Relaxed structures: Fm-3m MgO(100) on P63/mmc Sc2O2S(0001)

6 cells of MgO(100) on 5 of Sc2O2S(0001), with [01-1] along [1-100]; the film is strained by +3.2% and −0.7% in the plane and −0.5% along its normal. The learned potential PET-MAD placed the film on the substrate, for up to three pairs of terminations. DFT then relaxed up to 6 Å on each side of the interface, with the rest of the substrate held and the rest of the film rigid, and the same atoms of each slab alone.

The interface (54 Mg, 84 O, 15 S and 30 Sc atoms), relaxed in r2SCAN+rVV10:
183
Lattice="0 6.1096 0 -8.8185 -3.0548 0 0 0 50.4" pbc="T T F"
O -5.294 -1.017 7.202
O -7.058 2.037 7.202
O -3.53 2.038 7.202
O -0.003 2.038 7.202
O -1.766 5.092 7.202
Sc -7.059 -2.037 7.779
Sc -5.295 1.018 7.779
Sc -1.768 1.018 7.779
Sc -3.532 4.072 7.779
Sc -0.004 4.072 7.779
S -7.059 -0.001 9.562
S -3.531 -0.001 9.562
S -0.004 -0.001 9.562
S -5.295 3.054 9.562
S -1.768 3.054 9.562
Sc -7.058 -2.038 11.35
Sc -5.295 1.016 11.35
Sc -1.767 1.016 11.35
Sc -3.531 4.071 11.35
Sc -0.003 4.071 11.35
O -5.295 -1.019 11.866
O -7.059 2.036 11.866
O -3.532 2.036 11.866
O -0.004 2.036 11.866
O -1.768 5.091 11.866
O -7.055 -2.037 13.496
O -5.291 1.018 13.496
O -1.764 1.018 13.496
O -3.527 4.073 13.496
O 0 4.073 13.496
Sc -5.291 -1.018 14.02
Sc -7.055 2.036 14.02
Sc -3.527 2.036 14.02
Sc 0 2.036 14.02
Sc -1.764 5.091 14.02
S -7.055 0 15.813
S -3.527 0 15.813
S 0 0 15.813
S -5.291 3.055 15.813
S -1.764 3.055 15.813
Sc -5.291 -1.018 17.605
Sc -7.055 2.036 17.605
Sc -3.527 2.036 17.605
Sc 0 2.036 17.605
Sc -1.764 5.091 17.605
O -7.055 -2.037 18.129
O -5.291 1.018 18.129
O -1.764 1.018 18.129
O -3.527 4.073 18.129
O 0 4.073 18.129
O -5.291 -1.03 19.754
O -7.049 2.043 19.759
O -3.533 2.043 19.759
O 0.001 2.034 19.753
O -1.764 5.089 19.753
Sc -7.058 -2.034 20.28
Sc -8.816 1.018 20.272
Sc -5.291 1.01 20.264
Sc -1.766 1.018 20.272
Sc -3.523 4.076 20.28
S -7.048 -0.013 22.044
S -3.533 -0.013 22.044
S -5.29 3.055 22.119
S -1.758 3.05 22.062
S -0.004 6.105 22.063
Sc -5.29 0.956 23.721
Sc -1.684 0.978 23.827
Sc -0.077 4.032 23.825
Sc -7.014 -2.092 23.983
Sc -3.565 4.018 23.985
O -8.693 -0.986 24.394
O -5.29 -0.947 24.417
O -7.188 2.001 24.366
O -3.39 2.001 24.367
O -1.886 5.123 24.395
O -6.778 -2.316 26.394
O -3.801 3.794 26.392
Mg -8.29 -0.803 26.491
Mg -5.29 -0.784 26.504
O -0.948 0.738 26.484
Mg -8.137 2.213 26.528
Mg -2.443 2.213 26.528
O -0.813 3.793 26.485
Mg -2.289 5.306 26.491
O -6.717 0.695 26.627
O -3.862 0.695 26.626
Mg -5.29 2.215 26.632
Mg -6.77 -2.317 28.626
O -8.24 -0.827 28.612
O -5.289 -0.848 28.636
Mg -6.759 0.692 28.632
Mg -3.82 0.692 28.632
Mg -0.891 0.719 28.593
O -8.219 2.266 28.605
O -5.29 2.285 28.636
O -2.36 2.266 28.605
Mg -3.809 3.793 28.626
Mg -0.87 3.774 28.593
O -2.339 5.282 28.612
O -6.766 -2.336 30.712
Mg -8.237 -0.813 30.703
Mg -5.289 -0.818 30.711
O -6.758 0.716 30.7
O -3.82 0.716 30.7
O -0.887 0.718 30.697
Mg -8.23 2.249 30.698
Mg -2.349 2.248 30.698
Mg -5.289 2.252 30.706
O -3.813 3.773 30.712
O -0.874 3.772 30.697
Mg -2.341 5.296 30.703
Mg -6.759 -2.338 32.787
O -8.229 -0.81 32.787
O -5.289 -0.81 32.787
O -2.35 -0.81 32.787
Mg -6.759 0.717 32.787
Mg -3.82 0.717 32.787
Mg -0.88 0.717 32.787
O -8.229 2.244 32.787
O -5.289 2.244 32.787
O -2.35 2.244 32.787
Mg -3.82 3.772 32.787
Mg -0.88 3.772 32.787
O -6.759 -2.338 34.869
Mg -8.229 -0.81 34.869
Mg -5.289 -0.81 34.869
Mg -2.35 -0.81 34.869
O -6.759 0.717 34.869
O -3.82 0.717 34.869
O -0.88 0.717 34.869
Mg -8.229 2.244 34.869
Mg -5.289 2.244 34.869
Mg -2.35 2.244 34.869
O -3.82 3.772 34.869
O -0.88 3.772 34.869
Mg -6.759 -2.338 36.951
O -8.229 -0.81 36.951
O -5.289 -0.81 36.951
O -2.35 -0.81 36.951
Mg -6.759 0.717 36.951
Mg -3.82 0.717 36.951
Mg -0.88 0.717 36.951
O -8.229 2.244 36.951
O -5.289 2.244 36.951
O -2.35 2.244 36.951
Mg -3.82 3.772 36.951
Mg -0.88 3.772 36.951
O -6.761 -2.338 39.019
Mg -8.231 -0.811 39.035
Mg -5.292 -0.811 39.035
Mg -2.352 -0.811 39.035
O -6.761 0.716 39.019
O -3.821 0.717 39.019
O -0.882 0.716 39.019
Mg -8.231 2.244 39.035
Mg -5.292 2.244 39.035
Mg -2.352 2.244 39.035
O -3.821 3.771 39.019
O -0.882 3.771 39.019
Mg -6.761 -2.338 41.116
O -8.232 -0.811 41.098
O -5.292 -0.811 41.098
O -2.353 -0.811 41.098
Mg -6.761 0.717 41.116
Mg -3.822 0.717 41.116
Mg -0.882 0.717 41.116
O -8.232 2.244 41.098
O -5.292 2.244 41.098
O -2.353 2.244 41.098
Mg -3.822 3.772 41.116
Mg -0.882 3.772 41.116
O -6.761 -2.338 43.209
Mg -8.231 -0.811 43.189
Mg -5.292 -0.811 43.189
Mg -2.352 -0.811 43.189
O -6.761 0.717 43.209
O -3.822 0.717 43.209
O -0.882 0.717 43.209
Mg -8.231 2.244 43.189
Mg -5.292 2.244 43.189
Mg -2.352 2.244 43.189
O -3.822 3.771 43.209
O -0.882 3.771 43.209

The strained slab of Fm-3m MgO(100) alone (54 Mg and 54 O atoms), relaxed in r2SCAN+rVV10:
108
Lattice="0 6.1096 0 -8.8185 -3.0548 0 0 0 30.24" pbc="T T F"
Mg -8.226 -0.815 6.803
Mg -5.286 -0.815 6.803
O -6.756 0.713 6.76
O -3.817 0.713 6.761
O -0.877 0.713 6.761
Mg -8.226 2.24 6.803
Mg -5.286 2.24 6.803
Mg -2.347 2.24 6.803
O -6.756 3.768 6.76
O -3.817 3.768 6.761
O -0.877 3.768 6.761
Mg -2.347 5.295 6.803
O -8.226 -0.815 8.872
O -5.286 -0.815 8.872
Mg -6.756 0.713 8.865
Mg -3.817 0.713 8.865
Mg -0.877 0.713 8.865
O -8.226 2.24 8.872
O -5.286 2.24 8.872
O -2.347 2.24 8.872
Mg -6.756 3.768 8.865
Mg -3.817 3.768 8.865
Mg -0.877 3.768 8.865
O -2.347 5.295 8.872
Mg -8.226 -0.815 10.955
Mg -5.286 -0.815 10.955
O -6.756 0.713 10.954
O -3.816 0.713 10.954
O -0.877 0.713 10.954
Mg -8.226 2.24 10.955
Mg -5.286 2.24 10.955
Mg -2.347 2.24 10.955
O -6.756 3.768 10.954
O -3.816 3.768 10.954
O -0.877 3.768 10.954
Mg -2.347 5.295 10.955
O -8.225 -0.815 13.039
O -5.286 -0.815 13.039
Mg -6.756 0.713 13.039
Mg -3.816 0.713 13.039
Mg -0.877 0.713 13.039
O -8.225 2.24 13.039
O -5.286 2.24 13.039
O -2.346 2.24 13.039
Mg -6.756 3.768 13.039
Mg -3.816 3.768 13.039
Mg -0.877 3.768 13.039
O -2.346 5.295 13.039
Mg -8.225 -0.815 15.12
Mg -5.286 -0.815 15.12
O -6.756 0.713 15.12
O -3.816 0.713 15.12
O -0.877 0.713 15.12
Mg -8.225 2.24 15.12
Mg -5.286 2.24 15.12
Mg -2.346 2.24 15.12
O -6.756 3.768 15.12
O -3.816 3.768 15.12
O -0.877 3.768 15.12
Mg -2.346 5.295 15.12
O -8.225 -0.815 17.202
O -5.286 -0.815 17.202
Mg -6.756 0.713 17.202
Mg -3.816 0.713 17.202
Mg -0.877 0.713 17.202
O -8.225 2.24 17.202
O -5.286 2.24 17.202
O -2.346 2.24 17.202
Mg -6.756 3.768 17.202
Mg -3.816 3.768 17.202
Mg -0.877 3.768 17.202
O -2.346 5.295 17.202
Mg -8.228 -0.815 19.286
Mg -5.288 -0.815 19.286
O -6.758 0.712 19.27
O -3.818 0.712 19.27
O -0.879 0.712 19.27
Mg -8.228 2.24 19.286
Mg -5.288 2.24 19.286
Mg -2.349 2.24 19.286
O -6.758 3.767 19.27
O -3.818 3.767 19.27
O -0.879 3.767 19.27
Mg -2.349 5.295 19.286
O -8.229 -0.815 21.349
O -5.289 -0.815 21.349
O -8.229 2.239 21.349
O -5.289 2.239 21.349
O -2.349 2.24 21.349
O -2.349 5.294 21.349
Mg -6.758 0.713 21.367
Mg -3.818 0.713 21.367
Mg -0.879 0.713 21.367
Mg -6.758 3.768 21.367
Mg -3.818 3.768 21.367
Mg -0.879 3.768 21.367
Mg -8.228 -0.815 23.44
Mg -5.288 -0.815 23.44
Mg -8.228 2.24 23.44
Mg -5.288 2.24 23.44
Mg -2.349 2.24 23.44
Mg -2.349 5.295 23.44
O -6.758 0.712 23.46
O -3.818 0.712 23.46
O -0.879 0.712 23.46
O -6.758 3.767 23.46
O -3.818 3.767 23.46
O -0.879 3.767 23.46
